Relaxed structures: P3121 BeF2(10-10) on I4/mmm Ba4As2O(101)

4 cells of BeF2(10-10) on 2 of Ba4As2O(101), with [0001] along [010]; the film is strained by +0.8% and −2.5% in the plane and +0.5% along its normal. The learned potential PET-MAD placed the film on the substrate, for up to three pairs of terminations. DFT then relaxed up to 6 Å on each side of the interface, with the rest of the substrate held and the rest of the film rigid, and the same atoms of each slab alone.

The interface (As20Ba40Be60F120O10), relaxed in r2SCAN+rVV10:
250
Lattice="5.1361 0 0 0 17.9909 0 0 0 57.6" pbc="T T F"
Ba 2.564 6.995 6.695
Ba 5.132 15.99 6.695
O 5.131 7.694 6.883
O 2.563 16.689 6.883
Ba 2.561 0.966 7.937
Ba 5.129 9.961 7.937
As 2.571 4.229 8.707
As 0.003 13.225 8.707
Ba 0.002 6.248 9.048
Ba 2.571 15.243 9.048
As 2.562 8.772 9.763
As 5.13 17.768 9.763
Ba 0 2.93 10.833
Ba 2.568 11.925 10.833
O 0 5.865 11.625
Ba 2.568 5.865 11.625
Ba 0 14.86 11.625
O 2.568 14.86 11.625
Ba 0 8.759 12.487
Ba 2.568 17.755 12.487
As 2.568 2.888 13.417
As 0 11.883 13.417
Ba 0 5.132 14.086
Ba 2.568 14.127 14.086
As 2.568 7.376 14.754
As 0 16.371 14.754
Ba 0 1.505 15.685
Ba 2.568 10.5 15.685
O 0 4.399 16.547
Ba 2.568 4.399 16.547
Ba 0 13.394 16.547
O 2.568 13.394 16.547
Ba 0 7.293 17.409
Ba 2.568 16.288 17.409
As 2.568 1.422 18.34
As 0 10.417 18.34
Ba 0 3.666 19.008
Ba 2.568 12.661 19.008
As 2.568 5.909 19.677
As 0 14.905 19.677
Ba 0 0.038 20.607
Ba 2.568 9.034 20.607
O 0 2.933 21.469
Ba 2.568 2.933 21.469
Ba 0 11.928 21.469
O 2.568 11.928 21.469
Ba 0 5.827 22.331
Ba 2.568 14.822 22.331
As 0 8.951 23.262
As 2.568 17.946 23.262
Ba 0 2.199 23.93
Ba 2.568 11.195 23.93
As 2.568 4.443 24.599
As 0 13.439 24.599
Ba 2.529 7.556 25.507
Ba 5.099 16.531 25.53
Ba 2.704 1.391 26.41
Ba 4.919 10.438 26.394
O 0.15 1.704 26.563
O 2.322 10.656 26.601
Ba 0.264 4.33 27.066
Ba 2.267 13.284 27.158
As 5.1 7.519 27.762
As 2.403 16.492 27.924
Ba 0.294 0.983 29.084
Ba 2.136 9.824 29.061
As 4.588 12.03 29.448
As 2.971 3.078 29.451
Ba 4.539 15.173 29.983
Ba 3.715 6.127 30.145
F 1.027 5.761 31.346
F 0.741 9.201 31.32
F 1.593 14.815 31.29
F 0.581 0.2 31.539
Be 3.811 11.929 31.56
Be 3.188 2.976 31.696
F 2.432 11.036 32.035
F 3.032 8.669 32.1
F 3.377 13.398 32.156
F 2.978 17.667 32.172
F 2.945 4.466 32.312
Be 1.747 9.676 32.257
Be 1.691 0.595 32.412
F 2.15 2.044 32.523
Be 2.092 14.179 32.525
Be 1.672 5.287 32.594
F 4.538 2.668 32.704
F 4.751 11.486 32.838
F 4.776 7.168 33.04
F 4.853 16.136 32.989
Be 3.347 7.71 33.202
Be 3.406 16.646 33.165
F 2.305 6.639 33.351
F 2.502 15.493 33.436
F 1.149 13.402 33.499
F 0.841 4.574 33.67
F 1.254 9.149 33.78
F 1.28 0.025 33.923
Be 5.024 3.381 33.969
Be 0.076 12.386 33.976
Be 0.332 8.001 34.133
Be 0.322 16.893 34.192
F 3.88 8.602 34.59
F 4.011 13.162 34.639
F 3.933 17.523 34.611
F 3.808 4.036 34.703
F 0.609 2.504 35.123
F 0.664 11.508 35.169
F 0.672 7.127 35.321
F 0.684 15.955 35.314
F 2.932 1.639 35.763
F 2.971 10.661 35.787
F 2.995 6.156 35.859
F 3.054 15.174 35.9
Be 3.44 0.228 36.009
Be 3.425 4.668 36.022
Be 3.446 9.241 36.019
Be 3.494 13.694 35.967
Be 1.688 2.487 36.242
Be 1.734 11.497 36.274
Be 1.806 6.987 36.364
Be 1.821 15.954 36.363
F 2.267 12.918 36.514
F 2.209 3.901 36.588
F 2.303 8.423 36.616
F 2.278 17.406 36.584
F 4.641 0.133 36.979
F 4.641 4.631 36.979
F 4.641 9.128 36.979
F 4.641 13.626 36.979
F 1.223 1.894 37.628
F 1.223 6.392 37.628
F 1.223 10.889 37.628
F 1.223 15.387 37.628
Be 0.053 1.01 38.124
Be 0.053 5.508 38.124
Be 0.053 10.005 38.124
Be 0.053 14.503 38.124
F 4.027 1.906 38.621
F 4.027 6.404 38.621
F 4.027 10.902 38.621
F 4.027 15.399 38.621
F 0.595 0.136 39.273
F 0.595 4.633 39.273
F 0.595 9.131 39.273
F 0.595 13.629 39.273
F 2.951 3.861 39.764
F 2.951 8.359 39.764
F 2.951 12.857 39.764
F 2.951 17.355 39.764
Be 3.483 2.433 39.964
Be 3.483 6.931 39.964
Be 3.483 11.428 39.964
Be 3.483 15.926 39.964
Be 1.753 0.183 40.301
Be 1.753 4.681 40.301
Be 1.753 9.179 40.301
Be 1.753 13.677 40.301
F 2.28 1.615 40.496
F 2.28 6.113 40.496
F 2.28 10.611 40.496
F 2.28 15.108 40.496
F 4.641 2.382 40.995
F 4.641 6.88 40.995
F 4.641 11.377 40.995
F 4.641 15.875 40.995
F 1.223 4.143 41.644
F 1.223 8.641 41.644
F 1.223 13.138 41.644
F 1.223 17.636 41.644
Be 0.053 3.259 42.14
Be 0.053 7.757 42.14
Be 0.053 12.254 42.14
Be 0.053 16.752 42.14
F 4.027 4.155 42.637
F 4.027 8.653 42.637
F 4.027 13.151 42.637
F 4.027 17.648 42.637
F 0.595 2.384 43.289
F 0.595 6.882 43.289
F 0.595 11.38 43.289
F 0.595 15.878 43.289
F 2.951 1.613 43.78
F 2.951 6.11 43.78
F 2.951 10.608 43.78
F 2.951 15.106 43.78
Be 3.483 0.184 43.98
Be 3.483 4.682 43.98
Be 3.483 9.18 43.98
Be 3.483 13.677 43.98
Be 1.753 2.432 44.317
Be 1.753 6.93 44.317
Be 1.753 11.428 44.317
Be 1.753 15.926 44.317
F 2.28 3.864 44.512
F 2.28 8.362 44.512
F 2.28 12.86 44.512
F 2.28 17.357 44.512
F 4.641 0.133 45.01
F 4.641 4.631 45.01
F 4.641 9.128 45.01
F 4.641 13.626 45.01
F 1.222 1.89 45.66
F 1.222 6.388 45.66
F 1.222 10.886 45.66
F 1.222 15.383 45.66
Be 0.07 0.987 46.163
Be 0.07 5.485 46.163
Be 0.07 9.983 46.163
Be 0.07 14.48 46.163
F 4.057 1.869 46.715
F 4.057 6.367 46.715
F 4.057 10.864 46.715
F 4.057 15.362 46.715
F 0.63 0.075 47.279
F 0.63 4.573 47.279
F 0.63 9.07 47.279
F 0.63 13.568 47.279
F 2.993 3.85 47.836
F 2.993 8.348 47.836
F 2.993 12.846 47.836
F 2.993 17.343 47.836
Be 3.471 2.401 48.035
Be 3.471 6.898 48.035
Be 3.471 11.396 48.035
Be 3.471 15.894 48.035
Be 1.77 0.153 48.334
Be 1.77 4.65 48.334
Be 1.77 9.148 48.334
Be 1.77 13.646 48.334
F 2.251 1.596 48.513
F 2.251 6.094 48.513
F 2.251 10.592 48.513
F 2.251 15.089 48.513
F 4.593 2.389 49.114
F 4.593 6.887 49.114
F 4.593 11.384 49.114
F 4.593 15.882 49.114
F 1.187 4.109 49.661
F 1.187 8.607 49.661
F 1.187 13.105 49.661
F 1.187 17.603 49.661
Be 4.975 3.542 50.037
Be 4.975 8.04 50.037
Be 4.975 12.538 50.037
Be 4.975 17.036 50.037
F 4.067 4.127 50.93
F 4.067 8.625 50.93
F 4.067 13.123 50.93
F 4.067 17.621 50.93
